Relaxed structures: amorphous Zr51Y20Au19Cu10

A learned potential made each cell by melting and quenching, and DFT then relaxed it at 0 K.

A cell of the glass, with its volume free (Au19Cu10Y19Zr50), relaxed in r2SCAN:
98
Lattice="13.0331 0 0 0 13.0331 0 0 0 13.0331" pbc="T T T"
Au 0.485 10.758 0.026
Y 6.419 2.568 0.165
Zr 6.554 10.426 0.429
Zr 4.485 0.054 0.509
Y 11.547 0.264 0.465
Y 1.893 3.023 0.679
Zr 8.138 12.902 0.784
Au 2.179 6.046 0.852
Y 10.85 9.495 0.885
Au 10.545 6.276 1.154
Zr 3.146 10.319 1.33
Au 1.629 0.006 1.546
Au 11.579 3.454 1.696
Au 7.716 4.786 1.657
Au 0.511 8.63 1.918
Y 4.768 5.012 2.082
Cu 8.838 7.703 2.455
Zr 5.95 8.372 2.504
Y 13.008 5.968 2.845
Au 10.494 12.031 2.769
Zr 9.393 1.638 2.931
Zr 6 12.252 2.945
Zr 0.186 11.17 3.003
Zr 3.506 1.32 3.096
Zr 3.062 7.737 3.057
Zr 8.365 10.3 3.118
Y 12.989 1.664 3.433
Zr 6.477 2.188 3.454
Au 2.066 3.853 3.549
Y 9.877 5.021 3.746
Zr 3.352 11.03 3.972
Cu 6.934 4.935 4.156
Zr 10.899 8.92 4.151
Cu 5.071 6.472 4.461
Zr 7.618 7.557 4.845
Zr 0.994 8.853 5.004
Cu 12.745 4.233 5.12
Zr 5.894 10.075 5.069
Zr 4.598 3.795 5.161
Au 1.418 12.646 5.185
Au 10.795 2.193 5.266
Zr 7.89 12.933 5.283
Zr 4.617 0.537 5.546
Zr 2.017 5.909 5.495
Y 11.207 12.2 5.474
Zr 8.123 3.118 5.839
Zr 11.864 6.846 6.023
Y 1.782 2.443 6.265
Zr 3.962 7.906 6.272
Zr 9.034 9.806 6.414
Zr 3.2 10.604 6.978
Cu 5.815 11.831 7.046
Zr 10.864 4.319 7.069
Zr 6.281 5.276 7.069
Zr 11.895 9.469 7.184
Zr 8.975 6.68 7.311
Cu 4.197 2.823 7.56
Cu 0.486 5.055 7.656
Zr 6.55 8.831 7.709
Zr 9.616 1.18 7.769
Zr 6.686 1.485 7.852
Zr 1.351 8.091 7.92
Y 0.48 12.471 7.928
Au 12.475 2.203 7.959
Zr 3.372 5.358 8.158
Au 10.631 11.535 8.669
Zr 7.763 11.704 8.706
Y 3.785 0.388 8.985
Zr 8.388 3.92 9.007
Zr 11.638 6.657 9.098
Cu 5.031 10.873 9.124
Zr 9.173 8.852 9.441
Au 2.09 10.639 9.543
Zr 3.936 8.217 9.614
Zr 6.627 6.526 9.724
Zr 5.458 3.371 9.808
Y 1.41 3.25 9.866
Au 11.075 3.832 9.976
Au 1.388 6.318 10.084
Zr 11.405 0.842 10.183
Cu 9.298 5.97 10.424
Y 12.425 9.998 10.477
Zr 8.373 1.279 10.617
Zr 6.58 9.396 10.767
Zr 6.278 12.687 11.272
Zr 9.181 11.331 11.441
Cu 7.279 4.617 11.517
Y 1.455 0.005 11.628
Au 3.797 2.02 11.614
Y 3.944 5.383 11.55
Au 10.701 7.861 11.587
Zr 3.87 10.669 11.66
Au 12.608 2.575 12.077
Y 12.571 5.576 12.244
Zr 1.809 8.227 12.199
Y 9.686 3.644 12.639
Y 7.969 7.145 12.828
Zr 4.651 8.008 12.994

A cell of the glass, with its volume free (Au19Cu10Y21Zr52), relaxed in r2SCAN:
102
Lattice="13.2461 0 0 0 13.2461 0 0 0 13.2461" pbc="T T T"
Y 3.236 5.102 0.011
Cu 4.422 11.048 0.048
Zr 8.807 12.154 0.125
Au 8.072 9.302 0.311
Zr 5.955 0.131 0.361
Au 0.297 5.645 0.436
Zr 5.119 8.318 0.379
Cu 10.726 6.031 0.693
Zr 6.514 3.454 0.81
Y 11.008 9.183 0.959
Y 0.933 2.128 1.059
Au 0.346 10.438 1.308
Zr 7.884 6.693 1.376
Au 2.954 13.101 1.394
Au 4.004 2.762 1.854
Zr 10.928 1.387 2.026
Zr 6.586 10.935 1.978
Au 3.132 7.238 2.072
Zr 9.218 3.828 2.274
Zr 7.955 0.745 2.498
Y 3.098 10.284 2.502
Zr 12.375 4.325 2.638
Au 9.938 11.716 2.749
Zr 5.14 5.392 2.988
Y 0.419 7.73 3.03
Zr 2.133 4.533 3.226
Y 0.287 12.713 3.191
Zr 10.465 6.699 3.28
Cu 6.359 2.932 3.356
Zr 8.81 9.012 3.375
Zr 5.877 8.354 3.467
Y 4.905 0.212 3.554
Au 2.235 1.672 3.759
Zr 7.905 5.796 4.285
Zr 12.837 2.333 4.792
Zr 3.302 7.447 4.894
Y 11.609 10.333 4.871
Zr 10.187 0.428 4.955
Au 1.516 10.784 5.118
Zr 8.148 2.764 5.199
Y 7.669 11.309 5.157
Zr 10.673 4.512 5.396
Zr 0.369 5.287 5.435
Cu 3.196 4.997 5.561
Au 11.983 7.556 5.571
Y 4.618 2.72 5.665
Y 4.354 10.445 5.702
Zr 2.273 0.096 6.008
Au 6.674 8.645 6.102
Zr 5.77 5.769 6.193
Cu 1.803 2.903 6.311
Zr 9.401 7.776 6.388
Au 4.967 13.114 6.57
Zr 12.705 0.114 6.736
Zr 1.12 8.493 6.753
Zr 7.7 0.551 7.198
Cu 0.043 10.888 7.391
Cu 6.762 3.276 7.54
Zr 10.207 11.99 7.492
Zr 10.289 1.919 7.609
Zr 12.674 3.465 7.718
Zr 8.849 4.858 7.677
Y 4.423 8.123 8.127
Y 2.458 5.241 8.174
Zr 12.125 6.293 8.225
Au 7.19 7.082 8.35
Zr 11.543 9.274 8.473
Zr 8.24 9.792 8.567
Zr 5.982 11.542 8.639
Y 2.52 11.272 8.741
Y 1.643 1.558 9.034
Y 5.046 1.579 9.056
Zr 5.874 5.063 9.646
Zr 9.665 7.308 9.626
Zr 1.079 8.237 9.703
Zr 12.43 12.166 9.657
Zr 8.231 2.582 9.828
Zr 10.714 4.36 10.127
Zr 8.892 12.756 10.095
Au 3.521 3.76 10.438
Zr 11.202 1.516 10.591
Au 3.519 6.764 10.699
Au 4.385 12.433 10.839
Y 0.639 4.372 11
Zr 4.217 9.46 10.981
Cu 6.707 0.57 11.119
Zr 7.049 8.008 11.073
Zr 9.928 10.034 11.197
Au 12.814 9.956 11.393
Cu 6.145 3.031 11.518
Zr 12.01 7.011 11.465
Au 0.525 1.169 11.641
Zr 6.781 10.943 11.618
Zr 8.581 4.952 12.174
Y 1.86 11.776 12.233
Y 3.593 1.626 12.259
Au 5.915 5.774 12.441
Cu 9.533 7.471 12.362
Zr 8.808 1.827 12.874
Y 1.668 8.268 12.908
Y 11.848 12.523 13.008
Zr 11.335 3.576 13.1

A cell of the glass, with its volume free (Au19Cu10Y19Zr50), relaxed in r2SCAN:
98
Lattice="13.0293 0 0 0 13.0293 0 0 0 13.0293" pbc="T T T"
Zr 11.314 8.917 0.04
Au 8.589 9.786 0.181
Zr 1.257 4.779 0.279
Au 4.311 10.125 0.289
Zr 5.008 4.904 0.572
Y 11.015 5.215 0.651
Zr 1.37 10.073 0.71
Y 7.073 12.1 0.825
Y 8.659 2.047 1.157
Zr 5.211 1.869 1.285
Y 6.252 8.127 1.382
Zr 1.87 2.065 1.692
Zr 13.002 12.696 1.889
Zr 7.878 5.282 1.967
Zr 3.147 12.245 2.016
Au 2.949 6.228 2.054
Zr 9.6 7.743 2.149
Zr 0.068 7.547 2.168
Au 10.08 12.811 2.275
Au 11.592 10.238 2.492
Zr 11.828 2.371 2.692
Cu 3.704 3.788 2.713
Y 3.303 8.834 3.004
Au 5.559 10.71 3.025
Au 6.364 0.301 3.536
Zr 0.929 4.74 3.533
Au 9.415 3.584 3.601
Y 8.643 10.584 3.561
Cu 3.978 1.435 3.724
Zr 5.235 6.008 3.77
Zr 1.066 10.805 3.939
Y 6.397 3.135 4.026
Zr 11.054 5.773 4.021
Zr 1.353 0.994 4.302
Zr 8.121 6.706 4.62
Au 1.143 7.922 4.698
Y 9.025 0.894 4.767
Zr 11.832 12.789 4.902
Zr 5.858 8.871 5.048
Zr 3.83 12.02 5.049
Y 11.297 9.029 5.15
Zr 3.107 3.377 5.379
Zr 12.258 3.099 5.557
Zr 6.531 11.888 6.146
Cu 9.405 11.365 6.188
Cu 1.099 12.006 6.311
Au 5.56 4.515 6.413
Zr 12.931 6.182 6.352
Cu 8.1 9.122 6.405
Y 8.744 3.949 6.484
Y 3.463 6.644 6.49
Zr 4.943 1.415 6.721
Zr 10.058 6.624 7.177
Y 1.925 9.548 7.199
Zr 1.514 1.364 7.341
Zr 6.847 6.807 7.286
Au 1.428 4.302 7.417
Au 10.943 1.433 7.498
Cu 3.42 12.032 7.668
Y 11.712 11.428 7.799
Cu 10.007 9.272 7.905
Zr 5.299 9.541 8.033
Au 12.391 8.39 8.122
Y 8.136 1.088 8.187
Zr 11.538 4.125 8.477
Zr 7.99 10.898 8.562
Zr 3.931 3.66 8.703
Au 6.727 3.538 8.837
Cu 1.361 11.923 8.93
Zr 5.468 12.377 9.184
Y 1.232 6.526 9.51
Au 3.682 7.95 9.519
Zr 8.796 5.246 9.624
Zr 8.145 8.058 9.57
Cu 10.07 12.726 9.717
Zr 12.56 0.699 9.851
Zr 3.014 0.893 9.859
Zr 1.084 3.23 10.049
Zr 11.118 7.107 10.258
Zr 3.267 10.596 10.522
Y 5.804 6.246 10.624
Zr 9.895 10.057 10.584
Y 0.201 9.919 10.653
Y 9.87 2.56 10.912
Au 7.764 12.764 11.012
Cu 12.103 4.69 11.124
Au 3.235 5.161 11.118
Zr 6.351 9.93 11.121
Zr 6.195 2.156 11.238
Zr 3.265 2.622 12.186
Au 0.251 7.162 12.241
Zr 1.465 12.777 12.25
Zr 4.547 12.76 12.171
Zr 8.631 7.042 12.275
Au 7.666 4.32 12.388
Zr 3.095 7.665 12.525
Y 10.701 12.386 12.5
Zr 12.666 2.126 12.615

A cell of the glass, with its volume free (Au19Cu10Y21Zr52), relaxed in r2SCAN:
102
Lattice="13.2378 0 0 0 13.2378 0 0 0 13.2378" pbc="T T T"
Zr 1.388 3.972 0.031
Y 4.851 2.96 0.537
Cu 3.41 5.739 0.481
Au 0.041 12.233 0.809
Zr 5.185 12.71 0.853
Y 11.417 9.636 1.003
Zr 8.333 10.887 1.015
Y 8.892 3.963 1.055
Au 10.904 6.593 1.089
Y 3.215 8.546 1.312
Y 10.643 0.294 1.699
Cu 5.484 7.13 1.736
Y 8.241 7.711 1.919
Au 0.747 9.502 1.97
Zr 12.057 3.368 2.054
Zr 2.58 11.858 2.11
Zr 1.055 1.363 2.328
Au 2.758 3.745 2.436
Y 0.442 6.433 2.41
Au 6.934 1.945 2.454
Zr 5.616 10.275 2.507
Au 3.472 6.288 3.203
Au 10.108 11.114 3.227
Zr 4.125 1.374 3.337
Y 6.14 4.65 3.426
Zr 10.61 5.384 3.683
Y 7.401 12.75 3.769
Zr 9.326 2.607 4.011
Y 12.922 11.313 4.022
Au 7.806 9.632 4.335
Au 4.46 12.129 4.343
Cu 0.301 8.393 4.399
Zr 5.484 7.853 4.524
Y 10.7 8.425 4.475
Zr 12.016 1.22 4.572
Au 8.184 6.529 4.626
Y 0.926 3.657 4.696
Y 2.697 9.669 4.697
Zr 1.779 0.246 5.181
Au 3.88 3.383 5.271
Cu 12.799 6.182 5.276
Zr 6.824 2.086 5.714
Zr 2.428 6.363 5.733
Cu 11.346 3.738 5.811
Y 9.69 11.461 6.043
Zr 6.047 10.755 6.246
Zr 8.377 4.411 6.403
Zr 5.413 5.311 6.515
Zr 4.373 0.834 6.647
Cu 0.759 10.919 6.787
Zr 9.888 1.584 6.942
Au 12.256 12.858 6.91
Zr 10.682 6.047 6.99
Au 3.343 11.395 6.991
Y 7.644 7.807 7.131
Zr 0.205 8.3 7.065
Zr 4.327 8.34 7.09
Au 7.392 12.996 7.27
Zr 13.192 2.407 7.435
Au 10.452 8.908 7.436
Zr 2.949 3.817 7.876
Zr 0.253 5.415 8.042
Zr 6.11 2.746 8.503
Cu 9.987 12.518 8.525
Zr 2.717 6.771 8.824
Y 1.487 12.969 8.785
Cu 8.807 2.758 8.985
Zr 11.191 3.924 9.204
Zr 2.305 9.903 9.186
Y 8.339 10.382 9.244
Y 12.055 10.616 9.25
Zr 5.093 12.067 9.165
Zr 8.42 5.38 9.307
Au 3.474 1.586 9.436
Zr 5.417 5.708 9.412
Zr 11.615 0.93 9.66
Zr 5.169 8.987 9.764
Zr 8.05 0.415 9.972
Y 11.15 7.314 9.99
Cu 0.639 7.987 10.005
Zr 0.829 2.833 10.307
Au 7.59 7.772 10.352
Cu 0.99 5.475 10.654
Zr 3.624 4.198 10.991
Au 13.206 12.451 11.222
Zr 5.387 1.015 11.326
Zr 7.045 3.389 11.269
Zr 3.356 7.571 11.631
Zr 9.898 2.293 11.656
Zr 6.863 11.611 11.77
Au 9.249 5.722 11.922
Zr 3.8 10.812 11.897
Zr 10.17 12.15 11.855
Zr 0.904 9.972 12.235
Zr 9.225 8.734 12.271
Y 2.386 0.573 12.4
Zr 11.883 4.798 12.386
Y 6.265 5.992 12.588
Zr 0.455 7.156 12.561
Zr 12.601 1.691 12.822
Zr 6.102 9.019 12.862
Zr 7.851 0.801 13.222

A cell of the glass, with its volume free (Au19Cu10Y19Zr50), relaxed in r2SCAN:
98
Lattice="13.0392 0 0 0 13.0392 0 0 0 13.0392" pbc="T T T"
Zr 10.751 0.398 0.18
Zr 8.165 2.805 0.319
Zr 6.368 5.474 0.334
Cu 9.394 10.522 0.411
Cu 0.122 1.546 0.624
Y 2.055 8.064 0.605
Zr 4.166 10.988 0.583
Zr 8.493 7.941 1.011
Zr 11.1 3.432 1.089
Au 6.855 10.704 1.209
Au 5.292 0.534 1.404
Zr 11.546 8.814 1.426
Y 0.891 11.803 1.572
Cu 10.804 6.246 1.766
Zr 2.754 1.816 2.022
Y 5.382 8.21 2.039
Y 3.334 5.019 2.073
Y 8.265 12.982 2.076
Au 0.61 3.741 2.186
Au 10.994 11.534 2.35
Zr 8.408 5.21 2.46
Zr 6.257 2.933 2.679
Cu 3.367 12.404 2.876
Cu 3.395 9.958 2.961
Zr 0.212 6.329 3.065
Au 1.042 9.071 3.101
Zr 9.215 2.477 3.294
Zr 8.68 9.85 3.319
Y 12.23 1.277 3.358
Cu 5.75 5.551 3.366
Cu 9.965 7.384 3.708
Zr 5.724 11.695 3.754
Zr 11.125 4.385 4.176
Cu 12.885 11.646 4.383
Au 1.791 0.615 4.498
Zr 4.492 1.517 4.701
Zr 1.402 3.598 4.912
Y 2.956 7.36 4.909
Y 7.139 7.354 4.878
Zr 10.142 12.176 4.854
Y 12.096 8.952 5.034
Au 5.088 9.427 5.108
Zr 7.655 4.045 5.301
Zr 7.445 0.752 5.361
Y 2.539 10.948 5.489
Zr 4.471 4.522 5.562
Cu 12.998 5.905 5.768
Au 9.447 9.001 5.94
Zr 10.274 1.84 6.047
Zr 7.404 10.787 6.29
Y 10.129 6.206 6.535
Zr 0 0.398 6.625
Zr 5.149 12.554 6.928
Zr 2.908 2.155 7.087
Au 0.961 7.9 7.181
Au 0.153 10.737 7.177
Zr 12.199 3.534 7.273
Zr 5.957 2.577 7.457
Zr 1.97 5.248 7.631
Zr 6.974 5.7 7.603
Zr 10.329 11.356 7.603
Cu 11.358 8.786 7.831
Y 5.084 8.557 7.867
Zr 9.12 3.452 8.2
Zr 7.994 0.495 8.401
Au 4.528 5.147 8.681
Zr 8.606 8.688 8.68
Zr 11.15 0.947 8.913
Zr 2.087 12.402 9.011
Zr 0.886 2.373 9.114
Au 6.952 10.992 9.094
Y 12.114 6.641 9.417
Au 5.017 0.616 9.537
Au 9.295 5.871 9.556
Y 2.191 8.251 9.766
Zr 12.363 10.503 9.766
Zr 3.539 2.81 10.023
Au 1.253 5.063 10.416
Y 6.831 3.488 10.495
Zr 4.495 10.858 10.458
Y 6.694 6.884 10.552
Y 9.471 11.631 10.7
Y 11.438 3.471 10.913
Au 9.165 1.564 10.981
Zr 0.095 0.346 11.204
Zr 3.823 5.612 11.495
Zr 10.062 8.406 11.47
Zr 1.705 10.835 11.642
Au 12.934 8.437 11.708
Zr 7.118 9.635 11.756
Y 6.584 0.034 11.915
Au 4.399 8.417 11.899
Zr 3.014 0.377 12.062
Zr 9.391 5.505 12.383
Au 11.814 10.962 12.49
Zr 1.686 3.292 12.554
Zr 4.67 3.011 12.928
Zr 12.574 5.918 12.923

A cell of the glass, with its volume free (Au19Cu10Y21Zr52), relaxed in r2SCAN:
102
Lattice="13.2465 0 0 0 13.2465 0 0 0 13.2465" pbc="T T T"
Zr 7.967 7.569 0.128
Zr 12.817 10.381 0.132
Zr 1.714 8.37 0.303
Cu 8.51 4.708 0.381
Zr 9.707 10.871 0.364
Zr 4.999 8.147 0.482
Zr 12.613 0.164 0.854
Zr 3.007 5.868 0.939
Zr 0.397 2.96 1.076
Cu 7.164 10.136 1.278
Au 9.752 0.304 1.461
Zr 10.43 3.03 1.545
Zr 12.835 5.936 1.492
Au 4.089 13.165 1.511
Y 4.12 2.946 1.585
Zr 7.006 13.067 1.559
Zr 6.445 5.62 1.984
Cu 9.249 8.924 2.089
Zr 9.594 6.176 2.458
Zr 11.723 8.583 2.545
Cu 3.344 8.797 2.461
Zr 7.482 2.752 2.641
Zr 1.658 0.718 2.765
Zr 1.308 10.649 2.814
Zr 11.47 11.549 2.991
Zr 6.889 8.159 3.171
Y 4.947 10.898 3.168
Zr 12.281 1.863 3.595
Zr 1.232 7.633 3.631
Zr 8.347 10.846 3.689
Y 1.639 4.273 3.81
Zr 9.444 0.743 4.129
Y 4.196 6.639 4.061
Au 5.185 3.815 4.212
Cu 6.954 13.087 4.28
Y 4.571 0.977 4.422
Zr 9.822 3.739 4.405
Zr 11.905 6.331 4.55
Au 2.643 12.194 4.942
Zr 9.67 8.304 5.11
Zr 12.886 9.587 5.319
Zr 13.166 12.654 5.325
Y 7.245 5.712 5.364
Au 12.543 3.922 5.749
Zr 3.02 9.51 5.673
Zr 10.497 11.542 5.849
Y 1.689 1.883 6.196
Y 7.159 2.267 6.318
Zr 1.238 6.488 6.312
Y 6.486 9.06 6.256
Zr 8.017 12.45 6.63
Zr 4.106 4.162 6.849
Y 10.888 1.671 6.873
Au 3.925 7.121 6.882
Zr 4.958 11.87 6.883
Y 10.23 5.22 7.387
Au 4.406 1.306 7.646
Cu 1.203 9.309 7.611
Au 8.208 7.248 7.786
Zr 2.098 11.867 7.906
Au 7.502 4.397 8.101
Y 11.921 7.867 8.181
Zr 12.449 11.214 8.175
Au 13.184 0.846 8.348
Zr 0.312 4.333 8.263
Y 9.09 9.945 8.471
Zr 5.645 6.284 8.777
Zr 4.194 9.457 8.789
Zr 1.716 7.214 9.033
Cu 6.492 10.757 9.037
Au 8.912 2.192 9.173
Au 2.945 4.753 9.273
Zr 10.231 12.968 9.304
Y 6.723 0.18 9.362
Y 2.323 1.937 9.651
Y 5.505 3.247 9.964
Au 11.704 5.471 10.011
Au 9.723 7.565 10.219
Zr 3.644 12.261 10.268
Zr 1.458 9.97 10.43
Zr 6.638 8.091 10.636
Y 8.812 4.848 10.796
Zr 11.398 10.17 10.756
Zr 0.331 12.582 10.839
Y 11.843 2.4 10.853
Cu 8.616 11.719 10.881
Zr 3.573 6.92 11.226
Au 0.034 7.77 11.362
Cu 3.861 9.543 11.556
Cu 8.711 9.474 11.568
Y 0.842 4.95 11.695
Au 10.936 12.785 11.989
Y 8.589 1.29 12.105
Au 3.452 3.709 12.115
Y 6.104 11.057 12.112
Zr 4.887 0.826 12.293
Zr 5.868 5.529 12.35
Zr 1.851 1.268 12.734
Au 11.165 4.72 12.794
Zr 10.913 7.763 12.813
Au 6.555 2.931 13.146
Zr 2.542 11.422 13.093
